Relaxed structures: Pnma YAlO3(001) on Pnma BaI2(100)

3 cells of YAlO3(001) on 2 of BaI2(100), with [100] along [010]; the film is strained by −0.4% and −3.1% in the plane and +1.3% along its normal. The learned potential PET-MAD placed the film on the substrate, for up to three pairs of terminations. DFT then relaxed up to 6 Å on each side of the interface, with the rest of the substrate held and the rest of the film rigid, and the same atoms of each slab alone.

The interface (42 Al, 20 Ba, 40 I, 126 O and 42 Y atoms), relaxed in r2SCAN+rVV10:
270
Lattice="5.2851 0 0 0 21.3923 0 0 0 56" pbc="T T F"
I 1.314 3.275 7.606
I 1.314 13.971 7.606
I 1.319 9.797 7.894
I 1.319 20.493 7.894
Ba 3.964 1.342 9.085
Ba 3.964 12.038 9.085
Ba 1.319 6.674 9.437
Ba 1.319 17.37 9.437
I 3.966 4.678 10.254
I 3.966 15.374 10.254
I 3.97 8.885 11.134
I 3.97 19.581 11.134
I 1.318 1.715 11.703
I 1.318 12.411 11.703
I 1.321 6.096 12.806
I 1.321 16.792 12.806
Ba 1.321 9.416 13.739
Ba 1.321 20.112 13.739
Ba 3.964 4.068 13.771
Ba 3.964 14.764 13.771
I 3.964 0.748 14.704
I 3.964 11.444 14.704
I 3.964 7.145 15.741
I 3.964 17.841 15.741
I 1.321 3.551 16.217
I 1.321 14.248 16.217
I 1.321 9.948 17.254
I 1.321 20.645 17.254
Ba 3.964 1.28 18.219
Ba 1.321 6.629 18.187
Ba 3.964 11.977 18.219
Ba 1.321 17.325 18.187
I 3.964 4.6 19.152
I 3.964 15.296 19.152
I 3.964 8.899 20.189
I 3.964 19.596 20.189
I 1.321 1.797 20.665
I 1.321 12.493 20.665
I 1.321 6.096 21.702
I 1.321 16.792 21.702
Ba 1.321 9.416 22.634
Ba 1.321 20.112 22.634
Ba 3.964 4.068 22.666
Ba 3.964 14.764 22.666
I 3.964 0.748 23.599
I 3.964 11.444 23.599
I 4.197 7.221 24.574
I 3.701 17.973 24.606
I 1.34 3.512 24.973
I 1.311 14.404 25.124
I 1.957 9.957 26.452
I 0.756 20.894 26.5
Ba 1.636 6.375 26.758
Ba 0.881 17.376 26.937
Ba 3.28 0.991 28
Ba 4.713 11.411 27.979
I 3.879 4.32 28.146
I 3.396 18.843 28.661
I 4.895 7.983 28.836
I 4.901 14.714 28.772
O 0.44 11.44 30.383
O 2.382 0.565 30.474
O 0.762 4.239 30.558
O 2.287 7.661 30.6
O 0.669 18.533 30.57
O 2.258 14.821 30.691
O 3.925 2.464 31.053
O 3.675 9.738 31.074
Y 1.445 9.592 31.345
O 3.857 16.755 31.261
Al 4.433 4.135 31.441
Y 1.273 6.107 31.54
Al 3.816 7.853 31.524
Y 1.157 13.259 31.535
Al 4.361 18.437 31.468
Al 3.885 0.713 31.628
Y 1.61 2.511 31.592
Al 3.808 14.968 31.6
Y 1.543 16.746 31.562
Y 1.471 20.267 31.572
O 4.074 5.917 31.712
Al 4.23 11.29 31.689
O 4.019 20.247 31.725
O 4.024 13.087 31.792
O 0.251 0.874 32.499
O 0.165 8.066 32.485
O 0.181 15.158 32.593
O 0.083 3.826 32.934
O 0.196 10.907 32.86
O 2.768 3.904 33.012
O 0.009 18.213 32.981
O 2.678 18.264 32.957
O 2.894 0.891 33.14
O 2.859 11.102 33.066
O 2.901 7.988 33.154
O 2.878 15.137 33.217
O 1.417 5.983 33.771
O 1.393 13.104 33.771
O 1.436 20.268 33.808
Y 3.775 5.916 34.126
Al 1.338 0.621 34.243
Y 4.169 2.431 34.208
Al 1.319 4.187 34.236
Al 1.364 7.754 34.236
Y 4.199 9.524 34.192
Al 1.339 11.304 34.225
Y 3.703 13.102 34.232
Al 1.3 14.885 34.232
Y 4.139 16.701 34.155
Al 1.299 18.468 34.245
Y 3.792 20.16 34.17
O 1.212 16.664 34.646
O 1.229 2.382 34.655
O 1.249 9.511 34.669
O 5.046 0.321 35.264
O 5.058 7.443 35.256
O 5.083 11.636 35.343
O 5.053 14.581 35.296
O 5.098 4.519 35.372
O 5.118 18.804 35.41
O 2.464 4.488 35.706
O 2.446 11.63 35.73
O 2.482 18.753 35.695
O 2.425 0.321 35.765
O 2.43 7.434 35.762
O 2.413 14.567 35.767
O 3.866 2.405 36.402
O 3.866 9.536 36.402
O 3.866 16.667 36.402
Al 3.974 0.623 36.844
Al 3.974 4.188 36.844
Y 1.067 5.971 36.803
Al 3.974 7.754 36.844
Al 3.974 11.319 36.844
Y 1.067 13.102 36.803
Al 3.974 14.884 36.844
Al 3.974 18.449 36.844
Y 1.067 20.233 36.803
Y 1.597 2.405 36.886
Y 1.597 9.536 36.886
Y 1.597 16.667 36.886
O 4.084 5.971 37.285
O 4.084 13.101 37.285
O 4.084 20.232 37.285
O 0.231 0.935 37.935
O 0.231 3.876 37.936
O 0.231 8.066 37.935
O 0.231 11.007 37.936
O 0.231 15.197 37.935
O 0.231 18.137 37.936
O 2.873 0.935 38.371
O 2.873 3.876 38.371
O 2.873 8.066 38.371
O 2.873 11.007 38.371
O 2.873 15.197 38.371
O 2.873 18.137 38.371
O 1.441 5.97 39.021
O 1.441 13.101 39.021
O 1.441 20.232 39.021
Y 4.24 2.405 39.421
Y 4.24 9.536 39.421
Y 4.24 16.667 39.421
Al 1.332 0.623 39.462
Al 1.332 4.188 39.463
Y 3.709 5.971 39.504
Al 1.332 7.754 39.462
Al 1.332 11.318 39.463
Y 3.709 13.102 39.504
Al 1.332 14.885 39.462
Al 1.332 18.449 39.463
Y 3.709 20.232 39.504
O 1.223 2.405 39.904
O 1.223 9.536 39.904
O 1.223 16.666 39.904
O 5.076 0.31 40.555
O 5.076 4.502 40.554
O 5.076 7.44 40.555
O 5.076 11.632 40.554
O 5.076 14.571 40.555
O 5.076 18.763 40.554
O 2.434 0.31 40.988
O 2.433 4.501 40.991
O 2.434 7.441 40.988
O 2.433 11.632 40.991
O 2.434 14.571 40.988
O 2.433 18.762 40.991
O 3.866 2.405 41.639
O 3.866 9.536 41.639
O 3.866 16.667 41.639
Y 1.067 5.971 42.04
Y 1.067 13.102 42.04
Y 1.067 20.233 42.04
Al 3.974 0.623 42.081
Y 1.597 2.405 42.123
Al 3.974 4.188 42.081
Al 3.974 7.754 42.081
Y 1.597 9.536 42.123
Al 3.974 11.319 42.081
Al 3.974 14.884 42.081
Y 1.597 16.667 42.123
Al 3.974 18.449 42.081
O 4.084 5.971 42.523
O 4.084 13.101 42.523
O 4.084 20.232 42.523
O 0.248 0.934 43.148
O 0.248 8.065 43.148
O 0.248 15.195 43.148
O 0.19 3.882 43.219
O 0.19 11.013 43.219
O 0.19 18.144 43.219
O 2.844 3.845 43.534
O 2.844 10.976 43.534
O 2.844 18.107 43.534
O 2.902 0.925 43.644
O 2.902 8.056 43.644
O 2.902 15.186 43.644
O 1.434 5.985 44.254
O 1.434 13.116 44.254
O 1.434 20.246 44.254
Al 1.341 0.618 44.69
Y 4.199 2.439 44.737
Al 1.349 4.19 44.687
Y 3.781 5.961 44.74
Al 1.341 7.748 44.69
Y 4.199 9.569 44.737
Al 1.349 11.32 44.687
Y 3.781 13.091 44.74
Al 1.341 14.879 44.69
Y 4.199 16.7 44.737
Al 1.349 18.451 44.687
Y 3.781 20.222 44.74
O 1.245 2.39 45.12
O 1.245 9.521 45.12
O 1.245 16.652 45.12
O 5.065 0.377 45.734
O 5.065 7.508 45.734
O 5.065 14.639 45.734
O 5.195 4.418 45.966
O 2.586 4.525 45.975
O 5.195 11.548 45.966
O 2.586 11.656 45.975
O 5.195 18.679 45.966
O 2.586 18.787 45.975
O 2.487 0.333 46.377
O 2.487 7.463 46.377
O 2.487 14.594 46.377
O 3.89 2.408 47.241
O 3.89 9.539 47.241
O 3.89 16.67 47.241
Al 4.165 0.528 47.327
Al 4.165 7.659 47.327
Al 4.165 14.79 47.327
Y 1.399 2.305 47.351
Al 3.617 4.234 47.388
Y 1.143 5.869 47.438
Y 1.399 9.435 47.351
Al 3.617 11.365 47.388
Y 1.143 13 47.438
Y 1.399 16.566 47.351
Al 3.617 18.496 47.388
Y 1.143 20.131 47.438
O 4.108 5.886 47.83
O 4.108 13.017 47.83
O 4.108 20.148 47.83
O 0.417 0.696 48.308
O 0.417 7.826 48.308
O 0.417 14.957 48.308
O 2.055 4.097 48.395
O 2.055 11.228 48.395
O 2.055 18.359 48.395

The strained slab of Pnma YAlO3(001) alone (42 Al, 126 O and 42 Y atoms), relaxed in r2SCAN+rVV10:
210
Lattice="5.2851 0 0 0 21.3923 0 0 0 32" pbc="T T F"
O 2.262 0.567 7.144
O 0.617 4.292 7.079
O 2.262 7.697 7.145
O 0.617 11.423 7.079
O 2.262 14.828 7.144
O 0.617 18.554 7.079
O 3.85 2.502 7.63
O 3.85 9.633 7.63
O 3.85 16.764 7.63
Y 1.53 2.509 8.02
Y 1.53 9.64 8.02
Y 1.53 16.771 8.02
Al 3.79 0.725 8.129
Al 4.349 4.15 8.072
Y 1.293 6.084 8.099
Al 3.79 7.855 8.129
Al 4.35 11.281 8.072
Y 1.294 13.215 8.099
Al 3.79 14.986 8.129
Al 4.35 18.412 8.072
Y 1.294 20.346 8.099
O 4.034 5.966 8.222
O 4.034 13.096 8.222
O 4.034 20.227 8.222
O 0.177 0.904 9.069
O 0.177 8.035 9.069
O 0.178 15.166 9.069
O 0.071 3.852 9.495
O 2.751 3.958 9.491
O 0.071 10.982 9.495
O 2.751 11.088 9.491
O 0.071 18.113 9.495
O 2.751 18.219 9.491
O 2.879 0.873 9.716
O 2.879 8.004 9.716
O 2.879 15.135 9.716
O 1.414 5.988 10.333
O 1.414 13.119 10.333
O 1.414 20.25 10.332
Y 4.156 2.421 10.725
Y 3.757 5.934 10.715
Y 4.155 9.552 10.725
Y 3.757 13.064 10.715
Y 4.156 16.682 10.725
Y 3.757 20.195 10.715
Al 1.325 0.627 10.772
Al 1.315 4.189 10.771
Al 1.325 7.758 10.772
Al 1.315 11.32 10.771
Al 1.325 14.889 10.772
Al 1.315 18.451 10.771
O 1.235 2.392 11.197
O 1.236 9.523 11.197
O 1.236 16.654 11.197
O 5.047 0.323 11.809
O 5.047 7.453 11.809
O 5.047 14.584 11.809
O 5.104 4.531 11.923
O 5.104 11.662 11.923
O 5.104 18.792 11.923
O 2.476 4.494 12.232
O 2.476 11.624 12.232
O 2.476 18.755 12.232
O 2.423 0.31 12.302
O 2.423 7.441 12.302
O 2.423 14.572 12.302
O 3.867 2.407 12.94
O 3.867 9.538 12.94
O 3.867 16.669 12.94
Y 1.068 5.973 13.341
Y 1.068 13.104 13.341
Y 1.068 20.235 13.341
Al 3.976 0.625 13.382
Y 1.599 2.407 13.424
Al 3.976 4.19 13.382
Al 3.976 7.755 13.382
Y 1.599 9.538 13.424
Al 3.976 11.32 13.382
Al 3.976 14.886 13.382
Y 1.599 16.669 13.424
Al 3.976 18.451 13.382
O 4.085 5.972 13.823
O 4.085 13.103 13.823
O 4.085 20.234 13.823
O 0.232 0.937 14.473
O 0.232 3.878 14.473
O 0.232 8.068 14.473
O 0.232 11.008 14.473
O 0.232 15.198 14.473
O 0.232 18.139 14.473
O 2.874 0.937 14.909
O 2.874 3.878 14.909
O 2.874 8.068 14.909
O 2.874 11.008 14.909
O 2.874 15.198 14.909
O 2.874 18.139 14.909
O 1.442 5.972 15.559
O 1.442 13.103 15.559
O 1.442 20.234 15.559
Al 1.333 0.625 16
Y 4.241 2.407 15.959
Al 1.333 4.189 16.001
Y 3.71 5.973 16.042
Al 1.333 7.756 16
Y 4.241 9.538 15.959
Al 1.333 11.32 16.001
Y 3.71 13.104 16.042
Al 1.333 14.886 16
Y 4.241 16.669 15.959
Al 1.333 18.451 16.001
Y 3.71 20.234 16.042
O 1.224 2.407 16.442
O 1.224 9.538 16.442
O 1.224 16.668 16.442
O 5.077 0.311 17.093
O 5.077 4.503 17.092
O 5.077 7.442 17.093
O 5.077 11.634 17.092
O 5.077 14.573 17.093
O 5.077 18.765 17.092
O 2.435 0.312 17.526
O 2.434 4.503 17.529
O 2.435 7.442 17.526
O 2.434 11.633 17.529
O 2.435 14.573 17.526
O 2.434 18.764 17.529
O 3.867 2.407 18.177
O 3.867 9.538 18.177
O 3.867 16.669 18.177
Al 3.976 0.625 18.619
Al 3.976 4.19 18.619
Y 1.068 5.973 18.578
Al 3.976 7.755 18.619
Al 3.976 11.32 18.619
Y 1.068 13.104 18.578
Al 3.976 14.886 18.619
Al 3.976 18.451 18.619
Y 1.068 20.235 18.578
Y 1.599 2.407 18.661
Y 1.599 9.538 18.661
Y 1.599 16.669 18.661
O 4.085 5.972 19.06
O 4.085 13.103 19.06
O 4.085 20.234 19.06
O 0.249 0.936 19.686
O 0.249 8.066 19.686
O 0.249 15.197 19.686
O 0.192 3.884 19.757
O 0.192 11.015 19.757
O 0.192 18.145 19.757
O 2.845 3.847 20.072
O 2.845 10.978 20.072
O 2.845 18.108 20.072
O 2.903 0.927 20.181
O 2.903 8.058 20.181
O 2.903 15.188 20.181
O 1.436 5.987 20.791
O 1.436 13.117 20.791
O 1.436 20.248 20.791
Al 1.342 0.62 21.228
Al 1.35 4.192 21.225
Al 1.342 7.75 21.228
Al 1.35 11.322 21.225
Al 1.342 14.881 21.228
Al 1.35 18.453 21.225
Y 4.2 2.441 21.275
Y 3.782 5.963 21.278
Y 4.2 9.571 21.275
Y 3.782 13.093 21.278
Y 4.2 16.702 21.275
Y 3.782 20.224 21.278
O 1.247 2.392 21.657
O 1.247 9.523 21.657
O 1.247 16.654 21.657
O 5.066 0.379 22.272
O 5.066 7.51 22.272
O 5.066 14.64 22.272
O 5.196 4.42 22.504
O 2.587 4.527 22.513
O 5.196 11.55 22.504
O 2.587 11.658 22.513
O 5.196 18.681 22.504
O 2.587 18.789 22.513
O 2.488 0.335 22.915
O 2.488 7.465 22.915
O 2.488 14.596 22.915
O 3.891 2.41 23.779
O 3.891 9.541 23.779
O 3.891 16.672 23.779
Al 4.166 0.53 23.864
Y 1.401 2.307 23.889
Al 3.618 4.236 23.926
Al 4.166 7.661 23.864
Y 1.401 9.437 23.889
Al 3.618 11.367 23.926
Al 4.166 14.792 23.864
Y 1.401 16.568 23.889
Al 3.618 18.498 23.926
Y 1.144 5.871 23.976
Y 1.144 13.002 23.976
Y 1.144 20.133 23.976
O 4.109 5.888 24.368
O 4.109 13.019 24.368
O 4.109 20.149 24.368
O 0.418 0.698 24.846
O 0.418 7.828 24.846
O 0.418 14.959 24.846
O 2.056 4.099 24.933
O 2.056 11.23 24.933
O 2.056 18.361 24.933
